Relaxed point defects in LiInBe2Te4 (I-4)

Each is one defect in a periodic cell, named by the atoms that it adds and removes. Nearby atoms may have rearranged, and its site needn't be the most stable one. Unless it was free, the lattice is the bulk crystal's, which may come from another functional.

Na in place of one Be atom (Be11In6Li6NaTe24, charge -1), loosely relaxed in r2SCAN:
48
Lattice="3.0407 -9.1221 -5.8803 3.0407 9.1221 -5.8803 9.1221 -3.0407 5.8803" pbc="T T T"
In 6.142 -3.102 -8.858
Be 9.123 -0.029 -8.808
In 6.014 3.051 -8.723
Te 4.537 -4.809 -7.289
Te 7.707 -1.393 -7.316
Te 4.512 1.215 -7.222
Be 6.15 -0.124 -5.954
Li 3.047 -3.046 -5.888
Li 15.194 -3.029 -5.875
Be 5.969 -6.152 -5.803
Li 9.13 -3.017 -5.739
Te 4.634 4.624 -4.76
Te 7.548 1.382 -4.736
Te 7.307 -4.557 -4.455
Te 4.809 -1.567 -4.476
Te 4.711 -7.651 -4.356
Te 13.507 -4.503 -4.381
Te 10.965 -1.568 -4.424
In 9.144 -6.094 -2.974
In 3.017 0.033 -2.966
In 9.141 -0.01 -2.987
Be 12.191 -3.059 -2.914
Be 6.059 -3.047 -2.945
Na 6.09 3.01 -2.938
In 9.14 6.103 -2.882
Te 1.417 -1.713 -1.494
Te 10.645 1.796 -1.458
Te 10.743 -10.349 -1.421
Te 7.602 -7.856 -1.439
Te 4.57 -4.267 -1.396
Te 10.675 -4.319 -1.406
Te 7.554 -1.759 -1.438
Te 4.408 1.565 -1.171
Te 7.721 4.504 -1.167
Li 6.123 -6.056 -0.096
Be 2.971 -2.947 -0.07
Li 12.076 -0.012 -0.118
Be 9.154 -9.123 -0.001
Be 9.103 -3.027 -0.014
Li 6.104 -0.051 0.063
Be 9.219 3.113 0.061
Te 10.395 -7.545 1.424
Te 7.818 -4.584 1.388
Te 4.311 -1.503 1.436
Te 10.38 -1.44 1.375
Te 7.896 1.502 1.381
Be 9.081 -6.073 2.909
Be 9.143 0.04 2.931

Na in place of one Be atom (Be11In6Li6NaTe24, charge +1), relaxed in r2SCAN:
48
Lattice="3.0407 -9.1221 -5.8803 3.0407 9.1221 -5.8803 9.1221 -3.0407 5.8803" pbc="T T T"
Li 6.068 0.012 -11.703
In 6.095 -3.118 -8.816
Be 9.116 -0.052 -8.792
In 6.035 3.046 -8.741
Te 7.736 -1.449 -7.323
Te 4.534 -4.83 -7.246
Te 4.559 1.198 -7.229
Be 6.172 -0.144 -5.958
Be 6.01 -6.157 -5.761
Li 3.051 -3.046 -5.828
Be 12.18 -0.025 -5.799
Li 9.139 -3.075 -5.714
Te 7.668 1.36 -4.852
Te 4.481 4.71 -4.935
Te 4.842 -1.546 -4.472
Te 4.74 -7.67 -4.359
Te 7.325 -4.564 -4.418
Te 13.483 -4.49 -4.361
Te 10.956 -1.62 -4.406
Na 6.077 3.077 -3.165
In 9.128 -0.033 -2.961
In 3.062 0.064 -2.973
In 9.144 -6.083 -2.911
Be 12.179 -3.074 -2.851
Be 6.074 -3.024 -2.939
Te 1.413 -1.651 -1.509
Te 10.593 1.855 -1.456
Te 10.724 -10.349 -1.378
Te 7.621 -7.929 -1.424
Te 10.683 -4.32 -1.353
Te 4.556 -4.236 -1.421
Te 7.548 -1.747 -1.417
Te 4.464 1.668 -1.244
Te 7.729 4.421 -1.245
Li 6.172 -5.975 -0.168
Li 12.02 -0.115 -0.181
Be 2.994 -2.905 -0.075
Be 9.106 -3.017 0.021
Li 6.092 -0.013 0.054
Be 9.185 3.098 0.167
Te 7.812 -4.573 1.392
Te 4.317 -1.49 1.426
Te 10.357 -1.426 1.401
Te 7.875 1.484 1.429
Te 10.374 -7.544 1.457
Be 9.079 -6.039 2.929
In 6.115 -3.002 3.009
Be 9.135 0.029 2.988

Na in place of one Be atom (Be11In6Li6NaTe24, atomic moments summing to 0.6 μB), relaxed in r2SCAN:
48
Lattice="3.0407 -9.1221 -5.8803 3.0407 9.1221 -5.8803 9.1221 -3.0407 5.8803" pbc="T T T"
In 6.113 -3.092 -8.823
Be 9.119 -0.032 -8.806
In 6.022 3.05 -8.747
Te 4.535 -4.822 -7.28
Te 7.722 -1.408 -7.315
Te 4.531 1.209 -7.237
Be 6.149 -0.13 -5.956
Li 3.046 -3.048 -5.88
Li 15.192 -3.026 -5.863
Be 5.982 -6.16 -5.793
Li 9.129 -3.044 -5.731
Te 4.534 4.681 -4.859
Te 7.586 1.385 -4.784
Te 7.31 -4.56 -4.455
Te 4.815 -1.561 -4.482
Te 4.72 -7.665 -4.364
Te 13.497 -4.49 -4.379
Te 10.956 -1.583 -4.43
In 9.139 -6.088 -2.96
Be 6.061 -3.042 -2.955
In 3.032 0.04 -2.979
In 9.127 -0.024 -2.975
Na 6.062 3.064 -3.03
Be 12.178 -3.059 -2.897
Te 1.413 -1.687 -1.504
Te 10.625 1.825 -1.465
Te 10.738 -10.347 -1.41
Te 7.604 -7.878 -1.437
Te 4.563 -4.255 -1.414
Te 10.677 -4.323 -1.399
Te 7.545 -1.76 -1.437
Te 4.433 1.606 -1.208
Te 7.729 4.476 -1.206
Li 12.04 -0.076 -0.156
Li 6.141 -6.021 -0.131
Be 2.989 -2.925 -0.08
Be 9.147 -9.127 0.017
Be 9.105 -3.031 -0.013
Li 6.099 -0.041 0.053
Be 9.209 3.106 0.106
Te 10.387 -7.543 1.427
Te 7.813 -4.58 1.383
Te 4.31 -1.497 1.43
Te 10.363 -1.441 1.379
Te 7.886 1.496 1.389
Be 9.088 -6.059 2.907
Be 9.137 0.035 2.942
In 6.114 -3.006 2.992
